Relaxed structures: Pnma Sb2S3(100) on C2/m Sb2AsS2(20-1)

2 cells of Sb2S3(100) on 2 of Sb2AsS2(20-1), with [010] along [010]; the film is strained by +2.7% and +1.9% in the plane and −1.8% along its normal. The learned potential PET-MAD placed the film on the substrate, for up to three pairs of terminations. DFT then relaxed up to 6 Å on each side of the interface, with the rest of the substrate held and the rest of the film rigid, and the same atoms of each slab alone.

The interface (20 As, 88 S and 72 Sb atoms), relaxed in r2SCAN+rVV10:
180
Lattice="3.9435 0 0 0 22.8737 0 0 0 61.44" pbc="T T F"
Sb 1.966 3.237 6.596
Sb 3.937 14.673 6.596
S 0 0.344 6.776
As 3.937 5.046 6.794
Sb 0.001 9.792 6.792
S 1.972 11.781 6.776
As 1.966 16.483 6.794
Sb 1.973 21.229 6.792
S 1.972 7.943 7.034
S 0 19.38 7.034
S 1.973 2.508 8.949
S 0.001 13.945 8.949
Sb 0 0.656 9.188
As 3.938 5.412 9.189
S 0.003 10.097 9.213
Sb 1.972 12.093 9.188
As 1.966 16.848 9.189
S 1.975 21.534 9.213
Sb 1.966 7.231 9.415
Sb 3.938 18.668 9.415
Sb 0 3.336 11.969
Sb 1.972 14.772 11.969
S 1.972 0.44 12.208
As 1.972 5.158 12.219
Sb 1.972 9.87 12.226
S 0 11.877 12.208
As 0 16.595 12.219
Sb 0 21.307 12.226
S 0 8.025 12.486
S 1.972 19.462 12.486
S 0 2.624 14.368
S 1.972 14.061 14.368
Sb 1.972 0.779 14.628
As 1.972 5.491 14.635
S 1.972 10.209 14.646
Sb 0 12.216 14.628
As 0 16.928 14.635
S 0 21.646 14.646
Sb 0 7.313 14.885
Sb 1.972 18.75 14.885
Sb 1.972 3.448 17.403
Sb 0 14.885 17.403
S 0 0.552 17.643
S 1.972 11.989 17.643
As 0 5.27 17.654
Sb 0 9.982 17.66
As 1.972 16.707 17.654
Sb 1.972 21.419 17.66
S 1.972 8.138 17.92
S 0 19.574 17.92
S 1.972 2.736 19.803
S 0 14.173 19.803
Sb 0 0.891 20.063
As 0 5.604 20.069
S 0 10.322 20.08
Sb 1.972 12.328 20.063
As 1.972 17.041 20.069
S 1.972 21.759 20.08
Sb 1.972 7.426 20.32
Sb 0 18.863 20.32
Sb 0 3.561 22.838
Sb 1.972 14.998 22.838
S 1.972 0.665 23.077
As 1.972 5.383 23.088
Sb 1.972 10.095 23.095
S 0 12.102 23.077
As 0 16.82 23.088
Sb 0 21.532 23.095
S 0 8.25 23.355
S 1.972 19.687 23.355
S 0 2.849 25.237
S 1.972 14.286 25.237
Sb 1.972 1.004 25.497
As 1.972 5.716 25.504
S 1.972 10.434 25.515
Sb 0 12.441 25.497
As 0 17.153 25.504
S 0 21.871 25.515
Sb 0 7.539 25.754
Sb 1.972 18.975 25.754
Sb 1.975 3.671 28.178
Sb 0.005 15.064 28.347
S 0.006 0.701 28.529
As 0.003 5.477 28.493
Sb 0.009 10.136 28.474
S 1.976 12.112 28.465
As 1.976 16.878 28.646
Sb 1.983 21.63 28.635
S 1.977 8.28 28.778
S 0.006 19.748 28.95
S 1.978 2.96 30.538
S 0.006 14.249 30.686
Sb 0.009 1.115 30.946
As 0.003 5.777 30.921
S 0.006 10.397 30.888
Sb 1.976 12.365 30.901
S 1.979 22.011 31.045
Sb 1.975 7.601 31.148
As 1.976 17.193 31.075
Sb 0.004 19.028 31.295
S 1.995 2.4 33.572
S 1.995 14.096 33.562
Sb 0.025 4.131 34.07
Sb 0.026 15.773 34.05
S 0.023 11.272 34.216
S 0.024 22.497 34.307
S 1.995 6.002 35.029
S 1.994 17.572 35.135
Sb 1.994 12.35 35.418
Sb 1.996 0.724 35.489
Sb 0.024 8.363 35.915
Sb 0.024 19.797 35.996
S 0.022 14.883 36.348
S 0.024 3.337 36.401
S 1.996 9.657 36.933
S 1.995 21.058 37.06
Sb 1.99 5.08 37.32
Sb 1.987 16.567 37.393
S 0.023 6.889 37.909
S 0.021 18.333 38.021
S 2 1.106 39.016
S 2 12.543 39.016
Sb 0.032 10.821 39.663
Sb 0.032 22.258 39.663
S 0.027 3.919 39.947
S 0.027 15.356 39.947
S 2.004 9.052 40.726
S 2.004 20.488 40.726
Sb 1.999 2.671 40.991
Sb 1.999 14.107 40.991
Sb 0.034 6.713 41.651
Sb 0.034 18.15 41.651
S 0.029 0.351 41.919
S 0.029 11.788 41.919
S 2.008 5.486 42.707
S 2.008 16.922 42.707
Sb 2.005 10.012 42.988
Sb 2.005 21.449 42.988
S 0.03 8.289 43.622
S 0.03 19.725 43.622
S 2.004 2.568 44.651
S 2.004 14.005 44.651
Sb 0.026 4.295 45.287
Sb 0.026 15.732 45.287
S 0.034 11.194 45.571
S 0.034 22.631 45.571
S 2.001 6.062 46.354
S 2.001 17.499 46.354
Sb 2.006 0.998 46.619
Sb 2.006 12.435 46.619
Sb 0.026 8.396 47.274
Sb 0.026 19.832 47.274
S 0.033 3.321 47.541
S 0.033 14.758 47.541
S 1.996 9.627 48.324
S 1.996 21.064 48.324
Sb 1.999 5.092 48.605
Sb 1.999 16.529 48.605
S 0.031 6.822 49.241
S 0.031 18.259 49.241
S 1.996 1.181 50.263
S 1.996 12.618 50.263
Sb 0.022 10.857 50.904
Sb 0.022 22.294 50.904
S 0.031 3.961 51.277
S 0.031 15.398 51.277
S 2.002 9.125 51.926
S 2.002 20.562 51.926
Sb 2.003 2.647 52.278
Sb 2.003 14.084 52.278
Sb 0.027 6.548 52.964
Sb 0.027 17.985 52.964
S 0.03 0.411 53.146
S 0.03 11.848 53.146
S 1.999 5.452 54.115
S 1.999 16.889 54.115
Sb 2.002 9.964 54.204
Sb 2.002 21.401 54.204
S 0.029 8.312 54.845
S 0.029 19.749 54.845

The strained slab of Pnma Sb2S3(100) alone (48 S and 32 Sb atoms), relaxed in r2SCAN+rVV10:
80
Lattice="3.9435 0 0 0 22.8737 0 0 0 34.56" pbc="T T F"
S 2.002 2.592 6.571
S 2.002 14.028 6.571
Sb 0.03 4.244 7.213
Sb 0.03 15.682 7.211
S 0.029 11.168 7.301
S 0.029 22.606 7.301
S 2.001 6.125 8.272
S 2.001 17.561 8.273
Sb 2 0.827 8.451
Sb 2 12.263 8.451
Sb 0.03 8.36 9.14
Sb 0.03 19.797 9.14
S 0.033 3.402 9.491
S 0.033 14.839 9.489
S 2.001 9.672 10.144
S 2.001 21.11 10.143
Sb 1.992 5.131 10.513
Sb 1.992 16.568 10.514
S 0.028 6.893 11.153
S 0.028 18.33 11.153
S 2.002 1.101 12.16
S 2.002 12.538 12.16
Sb 0.034 10.816 12.807
Sb 0.034 22.253 12.807
S 0.029 3.914 13.091
S 0.029 15.351 13.091
S 2.006 9.047 13.87
S 2.006 20.484 13.87
Sb 2.001 2.666 14.135
Sb 2.001 14.103 14.135
Sb 0.036 6.708 14.795
Sb 0.036 18.145 14.795
S 0.031 0.346 15.063
S 0.031 11.783 15.063
S 2.01 5.481 15.851
S 2.01 16.918 15.851
Sb 2.007 10.007 16.132
Sb 2.007 21.444 16.132
S 0.032 8.284 16.766
S 0.032 19.721 16.766
S 2.006 2.563 17.795
S 2.006 14 17.795
Sb 0.028 4.291 18.431
Sb 0.028 15.727 18.431
S 0.036 11.19 18.715
S 0.036 22.626 18.715
S 2.003 6.058 19.498
S 2.003 17.494 19.498
Sb 2.008 0.993 19.763
Sb 2.008 12.43 19.763
Sb 0.028 8.391 20.418
Sb 0.028 19.828 20.418
S 0.035 3.317 20.685
S 0.035 14.753 20.685
S 1.998 9.623 21.468
S 1.998 21.059 21.468
Sb 2.001 5.088 21.749
Sb 2.001 16.524 21.749
S 0.033 6.817 22.385
S 0.033 18.254 22.385
S 1.998 1.177 23.407
S 1.998 12.614 23.407
Sb 0.024 10.852 24.048
Sb 0.024 22.289 24.048
S 0.033 3.956 24.421
S 0.033 15.393 24.421
S 2.005 9.12 25.07
S 2.005 20.557 25.07
Sb 2.005 2.642 25.422
Sb 2.005 14.079 25.422
Sb 0.029 6.544 26.108
Sb 0.029 17.98 26.108
S 0.032 0.407 26.29
S 0.032 11.843 26.29
S 2.001 5.448 27.259
Sb 2.004 9.96 27.348
S 2.001 16.885 27.259
Sb 2.004 21.396 27.348
S 0.031 8.308 27.989
S 0.031 19.744 27.989
